Relaxed structures from a DFT study of Sb on C's site in B4C (Cm)

They can include metastable forms and reference structures, such as a clean host or a free molecule. Learned potentials proposed many of the starting structures, and made any amorphous part.

A periodic cell (B96C23Sb, net moment 1 μB), relaxed in HSE06:
120
Lattice="-4.8622 0 8.8409 -8.7521 -5.594 -0.0004 8.7521 -5.594 0.0004" pbc="T T T"
B -4.341 -8.405 0.018
B -4.339 -2.79 0.003
B 0.927 -9.735 0.43
B 0.928 -1.448 0.437
B 0.856 -7.02 0.522
B 5.273 -6.951 0.532
B -3.479 -4.238 0.545
B 0.851 -4.173 0.526
B 5.268 -4.241 0.539
B -3.474 -6.958 0.552
B -0.517 -10.252 1.299
B -6.303 -6.503 1.257
B -6.302 -4.683 1.251
B -1.974 -1.902 1.344
B -0.52 -0.934 1.303
B -1.978 -9.294 1.351
B -4.912 -7.496 1.415
B -1.991 -7.497 1.356
B 3.819 -7.475 1.427
B -0.585 -6.501 1.442
B 2.37 -6.497 1.353
B -0.583 -4.689 1.443
B 2.37 -4.7 1.352
B -4.911 -3.685 1.412
B -1.989 -3.698 1.366
B 3.814 -3.71 1.441
B 1.038 -9.732 2.141
B 1.041 -1.454 2.151
B -3.434 -6.972 2.285
B 0.925 -7.022 2.281
B 5.331 -6.965 2.279
B -3.428 -4.21 2.285
B 0.931 -4.171 2.279
B 5.325 -4.221 2.283
B -8.523 -5.601 2.497
B -6.821 -5.59 2.661
B -2.566 -8.377 2.792
B 1.804 -5.596 2.801
B -2.551 -2.793 2.806
B -4.361 -8.395 2.906
B 0.013 -5.593 2.917
B -4.353 -2.789 2.9
C 1.032 -8.435 3.094
C -3.307 -5.589 3.11
C 5.4 -5.595 3.09
C 1.05 -2.763 3.083
B -0.325 -8.354 3.587
B -4.648 -5.599 3.594
B 4.066 -5.605 3.586
B -0.296 -2.793 3.581
C -1.671 -8.305 4.108
C -6.006 -5.594 4.063
C 2.733 -5.596 4.102
C -1.628 -2.822 4.122
Sb -9.176 -5.441 4.339
C -5.104 -8.389 4.397
B -2.445 -5.578 4.437
C -0.709 -5.587 4.415
B -6.834 -2.812 4.431
C -5.095 -2.792 4.386
B 1.913 -2.795 4.429
B 6.127 -5.579 4.494
B -5.965 -6.958 4.948
B 2.794 -6.964 4.944
B -5.919 -4.226 4.948
B 2.795 -4.23 4.948
B -1.844 -9.592 5.011
B -1.578 -6.978 4.962
B -1.557 -4.176 4.964
B -1.668 -1.518 5.043
B -4.472 -9.275 5.783
B -4.449 -7.481 5.757
B -0.062 -6.499 5.784
B -0.054 -4.707 5.781
B -4.405 -3.681 5.753
B -4.45 -1.897 5.76
B -3.095 -10.28 5.91
B -7.368 -7.546 5.934
B 1.369 -7.49 5.87
B -3.017 -6.486 5.872
B -2.996 -4.675 5.868
B 1.37 -3.721 5.871
B -3.071 -0.907 5.894
B -7.288 -3.68 5.964
B -8.779 -6.643 6.065
B -8.484 -4.811 6.263
B -1.492 -7.011 6.709
B 2.889 -6.968 6.687
B -5.863 -6.948 6.702
B -10.191 -4.165 6.707
B -5.772 -4.214 6.698
B -1.481 -4.183 6.712
B 2.878 -4.212 6.692
B -1.544 -1.455 6.772
B -4.992 -8.372 7.207
B -0.614 -5.598 7.231
B -4.953 -2.789 7.198
B -11.194 -5.587 7.332
B -2.419 -5.595 7.345
B -6.761 -8.403 7.356
B -9.455 -5.634 7.394
B -6.722 -2.775 7.358
C -1.325 -8.38 7.534
C -5.797 -5.573 7.515
C 3.032 -5.592 7.477
C -1.339 -2.839 7.564
B -7.28 -5.479 7.661
B -2.672 -8.368 7.982
B 1.692 -5.591 7.976
B -2.679 -2.848 8.011
C -4.019 -8.357 8.462
C 0.358 -5.594 8.505
C -4.023 -2.825 8.479
C -8.43 -5.612 8.6
C -7.489 -8.391 8.838
C -11.864 -5.591 8.766
B -4.936 -5.599 8.839
C -3.161 -5.595 8.828
B 3.928 -5.594 8.756
C -7.475 -2.801 8.835

A periodic cell (B96C23Sb, net moment 1 μB), relaxed in DD-RSH-CAM:
120
Lattice="-4.8622 0 8.8409 -8.7521 -5.594 -0.0004 8.7521 -5.594 0.0004" pbc="T T T"
B -4.341 -8.405 0.017
B -4.339 -2.79 0.002
B 0.927 -9.734 0.428
B 0.929 -1.449 0.436
B 0.855 -7.022 0.522
B 5.272 -6.949 0.531
B -3.48 -4.239 0.546
B 0.85 -4.171 0.526
B 5.268 -4.243 0.538
B -3.474 -6.957 0.552
B -6.302 -4.682 1.249
B -0.518 -10.251 1.297
B -6.302 -6.503 1.255
B -1.974 -1.901 1.344
B -0.522 -0.936 1.3
B -1.978 -9.294 1.351
B -4.913 -7.495 1.414
B -1.991 -7.497 1.356
B 3.818 -7.474 1.426
B -0.586 -6.502 1.442
B 2.37 -6.498 1.353
B -0.584 -4.688 1.443
B 2.37 -4.7 1.352
B -4.912 -3.685 1.411
B -1.988 -3.698 1.366
B 3.813 -3.711 1.44
B 1.038 -9.731 2.141
B 1.042 -1.457 2.151
B -3.434 -6.97 2.285
B 0.926 -7.023 2.282
B 5.331 -6.963 2.28
B -3.427 -4.211 2.286
B 0.931 -4.17 2.28
B 5.326 -4.223 2.284
B -8.521 -5.602 2.49
B -6.821 -5.591 2.661
B -2.566 -8.376 2.794
B 1.804 -5.596 2.802
B -2.551 -2.793 2.808
B -4.363 -8.395 2.908
B 0.011 -5.593 2.919
B -4.355 -2.788 2.902
C 1.032 -8.437 3.094
C -3.306 -5.589 3.11
C 5.401 -5.595 3.091
C 1.051 -2.763 3.082
B -0.324 -8.358 3.587
B -4.648 -5.599 3.595
B 4.066 -5.606 3.586
B -0.296 -2.79 3.582
C -1.672 -8.304 4.108
C -6.007 -5.594 4.062
C 2.733 -5.596 4.102
C -1.628 -2.822 4.122
Sb -9.173 -5.44 4.338
C -5.104 -8.389 4.395
B -2.445 -5.577 4.436
C -0.709 -5.587 4.414
B -6.835 -2.812 4.429
C -5.096 -2.792 4.384
B 1.913 -2.795 4.427
B 6.128 -5.578 4.493
B -5.965 -6.956 4.948
B 2.793 -6.963 4.944
B -5.919 -4.227 4.947
B 2.795 -4.231 4.947
B -1.847 -9.587 5.012
B -1.578 -6.979 4.961
B -1.558 -4.175 4.963
B -1.669 -1.52 5.043
B -4.472 -9.275 5.782
B -4.449 -7.48 5.756
B -0.062 -6.499 5.784
B -0.054 -4.706 5.78
B -4.405 -3.681 5.752
B -4.45 -1.897 5.759
B -3.097 -10.28 5.91
B -7.367 -7.545 5.934
B 1.368 -7.489 5.87
B -3.018 -6.486 5.872
B -2.997 -4.673 5.868
B 1.37 -3.722 5.87
B -3.071 -0.908 5.894
B -7.289 -3.681 5.964
B -8.777 -6.644 6.069
B -8.484 -4.81 6.266
B -1.491 -7.012 6.709
B 2.889 -6.967 6.687
B -5.862 -6.947 6.703
B -10.191 -4.164 6.708
B -5.772 -4.216 6.698
B -1.481 -4.181 6.712
B 2.879 -4.214 6.693
B -1.544 -1.456 6.773
B -4.991 -8.372 7.208
B -0.614 -5.598 7.232
B -4.953 -2.79 7.199
B -11.195 -5.587 7.333
B -2.42 -5.595 7.347
B -6.761 -8.404 7.359
B -9.456 -5.633 7.397
B -6.723 -2.775 7.36
C -1.324 -8.38 7.535
C -5.795 -5.573 7.515
C 3.033 -5.592 7.475
C -1.338 -2.84 7.565
B -7.277 -5.481 7.666
B -2.671 -8.367 7.983
B 1.694 -5.591 7.976
B -2.679 -2.85 8.011
C -4.019 -8.356 8.461
C 0.359 -5.594 8.504
C -4.023 -2.826 8.477
C -8.43 -5.612 8.601
C -7.488 -8.391 8.838
C -11.863 -5.591 8.764
B -4.936 -5.599 8.838
C -3.162 -5.595 8.827
B 3.928 -5.594 8.754
C -7.475 -2.801 8.834

A periodic cell (B96C23Sb, charge +1), relaxed in HSE06:
120
Lattice="-4.8622 0 8.8409 -8.7521 -5.594 -0.0004 8.7521 -5.594 0.0004" pbc="T T T"
B -4.344 -8.41 0.014
B -0.005 -5.597 0.006
B -4.343 -2.784 0.013
B 0.933 -9.737 0.411
B 0.933 -1.456 0.41
B -3.479 -6.969 0.544
B 0.864 -7.029 0.528
B 5.269 -6.947 0.536
B -3.479 -4.224 0.543
B 0.864 -4.164 0.528
B 5.269 -4.246 0.536
B -6.297 -6.51 1.241
B -6.296 -4.687 1.238
B -0.514 -10.25 1.265
B -1.973 -9.297 1.339
B -1.971 -1.902 1.335
B -0.515 -0.94 1.266
B -4.909 -7.498 1.411
B -1.984 -7.499 1.357
B 3.821 -7.477 1.438
B -0.574 -6.5 1.442
B 2.378 -6.5 1.356
B -0.573 -4.688 1.439
B 2.379 -4.696 1.353
B -4.911 -3.691 1.413
B -1.986 -3.698 1.359
B 3.821 -3.711 1.442
B 1.046 -9.73 2.124
B 1.045 -1.462 2.124
B -3.426 -6.975 2.284
B 0.932 -7.021 2.279
B 5.336 -6.969 2.284
B -3.426 -4.218 2.282
B 0.933 -4.169 2.279
B 5.335 -4.223 2.284
B -8.508 -5.596 2.434
B -6.818 -5.596 2.643
B -2.55 -8.389 2.802
B 1.804 -5.595 2.8
B -2.55 -2.803 2.801
B -4.352 -8.393 2.906
B 0.012 -5.595 2.919
B -4.353 -2.798 2.905
C 1.049 -8.436 3.072
C -3.311 -5.596 3.106
C 5.395 -5.597 3.102
C 1.048 -2.756 3.074
B -0.298 -8.347 3.567
B -4.655 -5.596 3.591
B 4.046 -5.597 3.553
B -0.299 -2.844 3.568
C -1.632 -8.341 4.117
C -6.019 -5.597 4.051
C 2.729 -5.595 4.101
C -1.634 -2.851 4.116
Sb -9.222 -5.597 4.232
C -5.102 -8.389 4.391
B 1.913 -8.405 4.419
B -2.453 -5.597 4.436
C -0.715 -5.596 4.414
C -5.102 -2.804 4.39
B 1.913 -2.789 4.42
B 6.134 -5.599 4.501
B -5.966 -6.955 4.94
B 2.792 -6.968 4.939
B -5.966 -4.239 4.939
B 2.792 -4.226 4.939
B -1.572 -6.997 4.964
B -1.573 -4.196 4.963
B -1.702 -9.619 5.06
B -1.705 -1.573 5.056
B -4.469 -9.28 5.773
B -4.449 -7.487 5.753
B -0.064 -6.494 5.78
B -0.062 -4.703 5.778
B -4.451 -3.711 5.755
B -4.468 -1.917 5.77
B -3.07 -10.269 5.91
B -7.369 -7.522 5.923
B 1.36 -7.479 5.857
B -3.018 -6.499 5.872
B -3.018 -4.69 5.87
B -7.371 -3.666 5.923
B 1.359 -3.71 5.86
B -3.071 -0.921 5.912
B -8.793 -6.625 6.027
B -8.794 -4.568 6.024
B -5.867 -6.967 6.699
B -1.492 -7.009 6.71
B 2.874 -6.976 6.679
B -5.87 -4.225 6.698
B -1.491 -4.182 6.71
B 2.873 -4.216 6.679
B -1.537 -9.739 6.77
B -1.537 -1.453 6.768
B -4.998 -8.382 7.199
B -0.614 -5.595 7.229
B -4.999 -2.81 7.199
B -6.768 -8.408 7.346
B -11.17 -5.596 7.337
B -9.386 -5.594 7.307
B -2.416 -5.596 7.344
B -6.768 -2.783 7.345
C -5.743 -5.596 7.527
C 3.027 -5.597 7.459
C -1.344 -8.359 7.564
C -1.343 -2.832 7.563
B -2.691 -8.327 8
B -7.081 -5.597 8.026
B 1.691 -5.595 7.97
B -2.69 -2.864 7.995
C -4.039 -8.354 8.458
C 0.357 -5.596 8.504
C -4.038 -2.838 8.457
C -8.414 -5.595 8.561
B 3.935 -5.598 8.727
C -7.49 -8.399 8.831
C -11.853 -5.596 8.755
C -3.139 -5.596 8.833
C -7.49 -2.793 8.83

A periodic cell (B96C23Sb, atomic moments summing to 0.6 μB), relaxed in HSE06:
120
Lattice="-4.8622 0 8.8409 -8.7521 -5.594 -0.0004 8.7521 -5.594 0.0004" pbc="T T T"
B -4.341 -8.405 0.018
B -4.339 -2.79 0.003
B 0.927 -9.735 0.429
B 0.929 -1.448 0.437
B 0.856 -7.02 0.522
B 5.273 -6.951 0.531
B -3.479 -4.238 0.545
B 0.851 -4.173 0.526
B 5.268 -4.242 0.539
B -3.474 -6.958 0.552
B -0.517 -10.252 1.299
B -6.302 -6.503 1.256
B -6.301 -4.683 1.25
B -1.973 -1.901 1.344
B -0.521 -0.934 1.302
B -1.978 -9.294 1.351
B -4.913 -7.496 1.415
B -1.991 -7.497 1.356
B 3.819 -7.475 1.427
B -0.585 -6.502 1.442
B 2.37 -6.498 1.353
B -0.583 -4.689 1.444
B 2.371 -4.7 1.352
B -4.911 -3.685 1.412
B -1.988 -3.698 1.366
B 3.814 -3.71 1.441
B 1.038 -9.732 2.141
B 1.041 -1.455 2.151
B -3.434 -6.972 2.285
B 0.926 -7.022 2.281
B 5.331 -6.965 2.279
B -3.428 -4.21 2.285
B 0.931 -4.171 2.279
B 5.326 -4.221 2.283
B -8.522 -5.601 2.494
B -6.821 -5.59 2.661
B -2.566 -8.377 2.793
B 1.804 -5.596 2.801
B -2.551 -2.793 2.806
B -4.361 -8.395 2.906
B 0.012 -5.593 2.917
B -4.354 -2.788 2.9
C 1.032 -8.436 3.094
C -3.307 -5.589 3.109
C 5.401 -5.595 3.09
C 1.051 -2.763 3.082
B -0.324 -8.355 3.587
B -4.648 -5.599 3.594
B 4.066 -5.605 3.586
B -0.296 -2.792 3.581
C -1.672 -8.304 4.109
C -6.007 -5.594 4.063
C 2.733 -5.596 4.102
C -1.628 -2.822 4.122
Sb -9.177 -5.44 4.339
C -5.104 -8.389 4.396
B -2.445 -5.577 4.437
C -0.709 -5.587 4.415
B -6.835 -2.812 4.431
C -5.095 -2.792 4.386
B 1.913 -2.795 4.429
B 6.127 -5.578 4.495
B -5.965 -6.958 4.948
B 2.794 -6.964 4.944
B -5.919 -4.226 4.948
B 2.795 -4.23 4.948
B -1.846 -9.59 5.011
B -1.578 -6.978 4.962
B -1.557 -4.176 4.964
B -1.669 -1.519 5.043
B -4.472 -9.275 5.783
B -4.449 -7.48 5.756
B -0.062 -6.499 5.784
B -0.054 -4.707 5.781
B -4.404 -3.681 5.753
B -4.45 -1.897 5.76
B -3.096 -10.28 5.91
B -7.368 -7.546 5.934
B 1.368 -7.49 5.87
B -3.018 -6.486 5.873
B -2.996 -4.674 5.868
B 1.37 -3.721 5.871
B -3.071 -0.907 5.894
B -7.288 -3.68 5.964
B -8.778 -6.644 6.066
B -8.484 -4.811 6.264
B -1.492 -7.011 6.709
B 2.889 -6.968 6.686
B -5.863 -6.948 6.702
B -10.191 -4.165 6.707
B -5.772 -4.214 6.698
B -1.481 -4.182 6.712
B 2.878 -4.212 6.692
B -1.545 -1.455 6.772
B -4.992 -8.372 7.207
B -0.614 -5.598 7.231
B -4.953 -2.789 7.198
B -11.195 -5.587 7.331
B -2.419 -5.595 7.345
B -6.761 -8.403 7.357
B -9.456 -5.634 7.394
B -6.722 -2.775 7.358
C -1.325 -8.38 7.534
C -5.796 -5.573 7.515
C 3.032 -5.592 7.476
C -1.339 -2.839 7.564
B -7.279 -5.48 7.661
B -2.672 -8.367 7.983
B 1.692 -5.591 7.976
B -2.679 -2.849 8.011
C -4.02 -8.357 8.462
C 0.358 -5.594 8.505
C -4.023 -2.826 8.479
C -8.43 -5.612 8.6
C -7.488 -8.391 8.838
C -11.863 -5.591 8.766
B -4.935 -5.599 8.839
C -3.161 -5.595 8.828
B 3.928 -5.594 8.756
C -7.475 -2.801 8.835

A periodic cell (B96C23Sb, charge -1), relaxed in HSE06:
120
Lattice="-4.8622 0 8.8409 -8.7521 -5.594 -0.0004 8.7521 -5.594 0.0004" pbc="T T T"
B -4.345 -8.403 0.016
B 0.922 -9.737 0.436
B 0.922 -1.444 0.446
B 0.864 -7.024 0.52
B 5.272 -6.956 0.525
B -3.477 -4.25 0.538
B 0.855 -4.174 0.527
B 5.265 -4.239 0.536
B -3.48 -6.953 0.551
B -0.522 -10.254 1.315
B -6.309 -6.501 1.261
B -6.307 -4.683 1.254
B -1.975 -1.904 1.341
B -0.526 -0.93 1.318
B -1.983 -9.291 1.353
B -4.919 -7.496 1.413
B -1.995 -7.496 1.352
B 3.819 -7.478 1.419
B -0.582 -6.503 1.441
B 2.374 -6.499 1.354
B -0.579 -4.691 1.442
B 2.373 -4.702 1.352
B -4.911 -3.686 1.406
B -1.987 -3.7 1.362
B 3.81 -3.709 1.438
B 1.03 -9.735 2.149
B 1.034 -1.449 2.162
B -3.441 -6.971 2.281
B 0.927 -7.024 2.283
B 5.329 -6.964 2.271
B -3.428 -4.207 2.28
B 0.933 -4.172 2.28
B 5.32 -4.22 2.277
B -8.538 -5.601 2.532
B -6.829 -5.59 2.667
B -2.577 -8.37 2.788
B 1.814 -5.598 2.802
B -2.551 -2.79 2.802
B -4.37 -8.397 2.902
B 0.017 -5.593 2.914
B -4.353 -2.785 2.893
C 1.018 -8.433 3.1
C -3.308 -5.586 3.107
C 5.398 -5.594 3.067
C 1.044 -2.766 3.086
B -0.344 -8.383 3.611
B -4.648 -5.599 3.592
B -0.301 -2.76 3.594
B 4.102 -5.604 3.656
C -1.7 -8.29 4.1
C -6.004 -5.594 4.065
C 2.738 -5.595 4.106
C -1.634 -2.807 4.122
C -5.113 -8.389 4.395
B -2.445 -5.57 4.434
C -0.709 -5.582 4.411
Sb -9.142 -5.369 4.41
B -6.833 -2.809 4.43
C -5.095 -2.788 4.381
B 1.906 -2.796 4.434
B 6.113 -5.569 4.484
B 2.792 -6.962 4.945
B -5.91 -4.222 4.95
B -1.861 -9.589 5.013
B -5.969 -6.959 4.954
B -1.584 -6.974 4.955
B -1.557 -4.166 4.96
B 2.781 -4.233 4.951
B -1.673 -1.487 5.035
B -4.489 -9.282 5.772
B -4.452 -7.484 5.754
B -0.065 -6.498 5.778
B -0.057 -4.706 5.778
B -4.398 -3.675 5.754
B -4.45 -1.894 5.753
B -3.137 -10.29 5.877
B -7.372 -7.56 5.943
B 1.369 -7.491 5.866
B -3.02 -6.482 5.87
B -2.994 -4.67 5.866
B 1.368 -3.727 5.874
B -3.092 -0.888 5.875
B -7.281 -3.677 5.954
B -8.773 -6.657 6.086
B -8.32 -4.914 6.356
B -1.494 -7.011 6.703
B 2.888 -6.97 6.688
B -5.857 -6.946 6.707
B -10.137 -4.168 6.665
B -5.755 -4.218 6.701
B -1.483 -4.181 6.71
B 2.872 -4.214 6.695
B -1.541 -1.448 6.766
B -4.989 -8.376 7.205
B -0.616 -5.598 7.226
B -4.946 -2.788 7.196
B -11.207 -5.577 7.316
B -2.42 -5.596 7.343
B -6.759 -8.406 7.36
B -9.485 -5.633 7.407
B -6.716 -2.779 7.353
C -1.31 -8.387 7.514
C -5.78 -5.575 7.519
C 3.031 -5.594 7.482
B -7.297 -5.496 7.589
C -1.34 -2.84 7.56
B -2.661 -8.405 7.955
B 1.69 -5.592 7.975
B -2.679 -2.831 8.006
C -4.006 -8.363 8.458
C 0.355 -5.594 8.501
C -4.021 -2.821 8.483
C -8.432 -5.62 8.602
C -7.491 -8.39 8.839
C -11.869 -5.589 8.765
B -4.933 -5.603 8.838
C -3.157 -5.597 8.829
B 3.923 -5.593 8.767
B -9.2 -2.796 8.835
C -7.471 -2.807 8.831

A periodic cell (B96C23Sb, charge +1), relaxed in DD-RSH-CAM:
120
Lattice="-4.8622 0 8.8409 -8.7521 -5.594 -0.0004 8.7521 -5.594 0.0004" pbc="T T T"
B -4.344 -8.409 0.012
B -0.005 -5.597 0.004
B -4.343 -2.785 0.011
B 0.932 -9.736 0.414
B 0.932 -1.457 0.413
B -3.48 -6.967 0.543
B 0.864 -7.03 0.527
B 5.269 -6.946 0.535
B -3.479 -4.225 0.542
B 0.864 -4.163 0.527
B 5.269 -4.247 0.535
B -6.299 -6.51 1.244
B -6.298 -4.688 1.241
B -0.515 -10.251 1.269
B -1.973 -9.297 1.339
B -1.971 -1.901 1.335
B -0.516 -0.94 1.271
B -4.91 -7.497 1.411
B -1.984 -7.498 1.356
B 3.82 -7.477 1.437
B -0.575 -6.501 1.441
B 2.378 -6.5 1.355
B -0.573 -4.688 1.438
B 2.379 -4.696 1.353
B -4.912 -3.692 1.412
B -1.986 -3.699 1.358
B 3.82 -3.711 1.441
B 1.044 -9.731 2.128
B 1.043 -1.461 2.128
B -3.426 -6.974 2.284
B 0.933 -7.023 2.279
B 5.336 -6.968 2.284
B -3.426 -4.219 2.282
B 0.934 -4.168 2.279
B 5.335 -4.224 2.284
B -8.514 -5.596 2.446
B -6.821 -5.596 2.647
B -2.55 -8.389 2.803
B 1.804 -5.595 2.801
B -2.551 -2.803 2.802
B -4.353 -8.393 2.907
B 0.011 -5.595 2.92
B -4.354 -2.799 2.906
C 1.05 -8.436 3.073
C -3.31 -5.596 3.106
C 5.394 -5.597 3.1
C 1.05 -2.756 3.074
B -0.297 -8.35 3.568
B -4.654 -5.596 3.591
B 4.044 -5.597 3.551
B -0.298 -2.841 3.568
C -1.632 -8.34 4.116
C -6.017 -5.597 4.051
C 2.728 -5.595 4.1
C -1.634 -2.852 4.115
Sb -9.234 -5.597 4.236
C -5.101 -8.389 4.39
B 1.914 -8.405 4.418
B -2.452 -5.597 4.435
C -0.715 -5.596 4.413
C -5.101 -2.804 4.389
B 1.914 -2.789 4.419
B 6.134 -5.599 4.497
B -5.966 -6.954 4.94
B 2.792 -6.966 4.938
B -5.966 -4.24 4.939
B 2.792 -4.227 4.939
B -1.573 -6.998 4.963
B -1.574 -4.195 4.963
B -1.701 -9.617 5.056
B -1.703 -1.575 5.053
B -4.468 -9.281 5.773
B -4.448 -7.487 5.753
B -0.063 -6.494 5.78
B -0.062 -4.703 5.777
B -4.45 -3.711 5.755
B -4.467 -1.917 5.77
B -3.068 -10.269 5.908
B -7.368 -7.522 5.921
B 1.361 -7.478 5.857
B -3.018 -6.5 5.872
B -3.018 -4.689 5.869
B -7.37 -3.666 5.922
B 1.359 -3.711 5.86
B -3.069 -0.921 5.911
B -8.79 -6.624 6.022
B -8.791 -4.569 6.02
B -5.866 -6.966 6.699
B -1.49 -7.01 6.71
B 2.875 -6.974 6.679
B -5.868 -4.226 6.698
B -1.49 -4.181 6.71
B 2.874 -4.218 6.679
B -1.534 -9.738 6.768
B -1.535 -1.454 6.766
B -4.998 -8.382 7.201
B -0.614 -5.595 7.23
B -4.998 -2.809 7.2
B -6.768 -8.408 7.347
B -11.169 -5.596 7.339
B -9.385 -5.594 7.305
B -2.416 -5.596 7.346
B -6.768 -2.783 7.347
C -5.742 -5.596 7.527
C 3.029 -5.597 7.46
C -1.344 -8.36 7.564
C -1.342 -2.832 7.563
B -2.691 -8.327 8.001
B -7.081 -5.597 8.025
B 1.692 -5.595 7.971
B -2.69 -2.864 7.996
C -4.039 -8.355 8.459
C 0.357 -5.596 8.504
C -4.038 -2.837 8.457
C -8.414 -5.595 8.559
B 3.934 -5.598 8.729
C -7.49 -8.399 8.829
C -11.853 -5.596 8.755
C -3.139 -5.596 8.832
C -7.49 -2.793 8.828

A periodic cell (B96C23Sb, atomic moments summing to 0.6 μB), relaxed in DD-RSH-CAM:
120
Lattice="-4.8622 0 8.8409 -8.7521 -5.594 -0.0004 8.7521 -5.594 0.0004" pbc="T T T"
B -4.341 -8.404 0.017
B -4.339 -2.79 0.002
B 0.926 -9.734 0.432
B 0.928 -1.448 0.439
B 0.855 -7.021 0.521
B 5.272 -6.949 0.531
B -3.48 -4.239 0.544
B 0.85 -4.171 0.526
B 5.268 -4.242 0.538
B -3.474 -6.956 0.551
B -0.518 -10.252 1.302
B -6.303 -6.503 1.259
B -6.303 -4.683 1.253
B -1.973 -1.901 1.344
B -0.521 -0.934 1.306
B -1.978 -9.294 1.351
B -4.913 -7.495 1.414
B -1.991 -7.497 1.356
B 3.818 -7.474 1.426
B -0.586 -6.502 1.442
B 2.371 -6.498 1.353
B -0.583 -4.688 1.443
B 2.371 -4.7 1.351
B -4.912 -3.685 1.412
B -1.988 -3.698 1.366
B 3.813 -3.71 1.44
B 1.037 -9.733 2.145
B 1.04 -1.454 2.155
B -3.433 -6.97 2.284
B 0.927 -7.023 2.282
B 5.331 -6.964 2.28
B -3.427 -4.211 2.285
B 0.931 -4.17 2.279
B 5.326 -4.222 2.283
B -8.527 -5.601 2.506
B -6.823 -5.59 2.665
B -2.566 -8.376 2.794
B 1.804 -5.596 2.801
B -2.551 -2.793 2.807
B -4.362 -8.394 2.907
B 0.012 -5.593 2.919
B -4.355 -2.789 2.902
C 1.034 -8.436 3.093
C -3.305 -5.589 3.109
C 5.4 -5.595 3.09
C 1.052 -2.763 3.082
B -0.323 -8.361 3.588
B -4.647 -5.599 3.594
B 4.065 -5.605 3.584
B -0.295 -2.791 3.581
C -1.671 -8.305 4.108
C -6.005 -5.593 4.063
C 2.732 -5.596 4.102
C -1.628 -2.823 4.12
Sb -9.19 -5.449 4.341
C -5.103 -8.389 4.395
B -2.445 -5.578 4.436
C -0.708 -5.587 4.413
B -6.834 -2.812 4.429
C -5.095 -2.791 4.385
B 1.914 -2.795 4.427
B 6.128 -5.578 4.491
B -5.965 -6.957 4.947
B 2.793 -6.963 4.944
B -5.919 -4.227 4.947
B 2.795 -4.231 4.947
B -1.84 -9.59 5.009
B -1.578 -6.98 4.961
B -1.557 -4.176 4.963
B -1.669 -1.522 5.041
B -4.471 -9.276 5.782
B -4.448 -7.481 5.756
B -0.062 -6.499 5.784
B -0.053 -4.707 5.78
B -4.404 -3.681 5.753
B -4.45 -1.896 5.759
B -3.094 -10.279 5.908
B -7.367 -7.546 5.933
B 1.368 -7.489 5.87
B -3.018 -6.486 5.872
B -2.997 -4.674 5.868
B 1.37 -3.722 5.87
B -3.071 -0.907 5.893
B -7.289 -3.68 5.963
B -8.776 -6.644 6.063
B -8.486 -4.81 6.254
B -1.491 -7.012 6.709
B 2.889 -6.967 6.687
B -5.861 -6.948 6.702
B -10.191 -4.163 6.708
B -5.771 -4.216 6.698
B -1.481 -4.181 6.712
B 2.879 -4.214 6.693
B -1.543 -1.455 6.771
B -4.991 -8.373 7.208
B -0.614 -5.598 7.232
B -4.953 -2.789 7.199
B -11.195 -5.587 7.333
B -2.42 -5.595 7.347
B -6.761 -8.403 7.358
B -9.454 -5.632 7.392
B -6.723 -2.775 7.36
C -1.325 -8.38 7.535
C -5.794 -5.573 7.514
C 3.034 -5.592 7.477
C -1.339 -2.839 7.564
B -7.277 -5.481 7.66
B -2.672 -8.367 7.984
B 1.693 -5.591 7.977
B -2.68 -2.849 8.012
C -4.021 -8.358 8.463
C 0.358 -5.594 8.505
C -4.024 -2.824 8.479
C -8.43 -5.611 8.597
C -7.488 -8.391 8.837
C -11.864 -5.591 8.766
B -4.936 -5.599 8.838
C -3.161 -5.595 8.827
B 3.928 -5.594 8.757
C -7.475 -2.801 8.834
